Relaxed crystal structures

BaIn (Cmcm), relaxed in r2SCAN:
{"group": "Cmcm", "cell": {"a": 8.243, "b": 12.696, "c": 5.579}, "sites": [["Ba", "4c", 0, 0.1264, 0.25], ["Ba", "4c", 0, 0.678, 0.25], ["In", "8g", 0.198, 0.4233, 0.25]]}

HgIn (R-3m), relaxed in r2SCAN:
{"group": "R-3m", "cell": {"a": 3.715, "c": 12.941}, "sites": [["In", "3a", 0, 0, 0], ["Hg", "3b", 0, 0, 0.5]]}

EuAuIn4 (Cmcm), relaxed in r2SCAN:
{"group": "Cmcm", "cell": {"a": 4.609, "b": 17.126, "c": 7.575}, "sites": [["Eu", "4c", 0, 0.1241, 0.25], ["Au", "4c", 0, 0.7749, 0.25], ["In", "8f", 0, 0.3208, 0.0484], ["In", "4c", 0, 0.9368, 0.25], ["In", "4b", 0, 0.5, 0]]}

MgIn (R-3m), relaxed in r2SCAN:
{"group": "R-3m", "cell": {"a": 3.358, "c": 14.313}, "sites": [["In", "3a", 0, 0, 0], ["Mg", "3b", 0, 0, 0.5]]}

MgIn (P-6m2), relaxed in r2SCAN:
{"group": "P-6m2", "cell": {"a": 3.354, "c": 4.836}, "sites": [["In", "1a", 0, 0, 0], ["Mg", "1d", "1/3", "2/3", 0.5]]}

MgIn (Pmma), no spin, relaxed in r2SCAN:
{"group": "Pmma", "cell": {"a": 5.268, "b": 3.264, "c": 5.312}, "sites": [["Mg", "2e", 0.25, 0, 0.316], ["In", "2f", 0.25, 0.5, 0.8128]]}

LiYbInPb (Pmmm), no spin, relaxed in r2SCAN:
{"group": "Pmmm", "cell": {"a": 5.021, "b": 4.967, "c": 3.963}, "sites": [["Yb", "1a", 0, 0, 0], ["Li", "1f", 0.5, 0.5, 0], ["Pb", "1g", 0, 0.5, 0.5], ["In", "1d", 0.5, 0, 0.5]]}

LiYbInPb (Pmmm), relaxed in r2SCAN:
{"group": "Pmmm", "cell": {"a": 5.02, "b": 4.966, "c": 3.964}, "sites": [["Yb", "1a", 0, 0, 0], ["Li", "1f", 0.5, 0.5, 0], ["Pb", "1g", 0, 0.5, 0.5], ["In", "1d", 0.5, 0, 0.5]]}

Li3LuIn2Pb2 (Pmmm), relaxed in r2SCAN:
{"group": "Pmmm", "cell": {"a": 4.847, "b": 10.443, "c": 3.721}, "sites": [["Lu", "1a", 0, 0, 0], ["In", "1e", 0, 0.5, 0], ["Pb", "2n", 0, 0.2537, 0.5], ["Li", "2o", 0.5, 0.2565, 0], ["In", "1d", 0.5, 0, 0.5], ["Li", "1h", 0.5, 0.5, 0.5]]}

LiHgInPb (Pmm2), relaxed in r2SCAN:
{"group": "Pmm2", "cell": {"a": 4.822, "b": 3.436, "c": 5.943}, "sites": [["Hg", "1a", 0, 0, 0], ["Pb", "1b", 0, 0.5, 0.4685], ["Li", "1d", 0.5, 0.5, 0.1296], ["In", "1c", 0.5, 0, 0.6948]]}

LiHgInPb (P2/m), relaxed in r2SCAN:
{"group": "P2/m", "cell": {"a": 5.552, "b": 3.507, "c": 5.578, "beta": 115.47}, "sites": [["Hg", "1a", 0, 0, 0], ["Pb", "1e", 0.5, 0.5, 0], ["Li", "1f", 0, 0.5, 0.5], ["In", "1g", 0.5, 0, 0.5]]}

LiHgInPb (P2/m), no spin, relaxed in r2SCAN:
{"group": "P2/m", "cell": {"a": 5.938, "b": 3.4, "c": 5.126, "beta": 110.72}, "sites": [["Pb", "1a", 0, 0, 0], ["Hg", "1e", 0.5, 0.5, 0], ["Li", "1f", 0, 0.5, 0.5], ["In", "1g", 0.5, 0, 0.5]]}

LuMg2In (P4/mmm), relaxed in r2SCAN:
{"group": "P4/mmm", "cell": {"a": 4.445, "c": 4.701}, "sites": [["Lu", "1a", 0, 0, 0], ["Mg", "2e", 0, 0.5, 0.5], ["In", "1c", 0.5, 0.5, 0]]}

LuMg2In (P4/mmm), no spin, relaxed in r2SCAN:
{"group": "P4/mmm", "cell": {"a": 4.445, "c": 4.701}, "sites": [["Lu", "1a", 0, 0, 0], ["Mg", "2e", 0, 0.5, 0.5], ["In", "1c", 0.5, 0.5, 0]]}

Na2InBi (P4/mmm), relaxed in r2SCAN:
{"group": "P4/mmm", "cell": {"a": 4.707, "c": 4.881}, "sites": [["Bi", "1a", 0, 0, 0], ["Na", "2e", 0, 0.5, 0.5], ["In", "1c", 0.5, 0.5, 0]]}
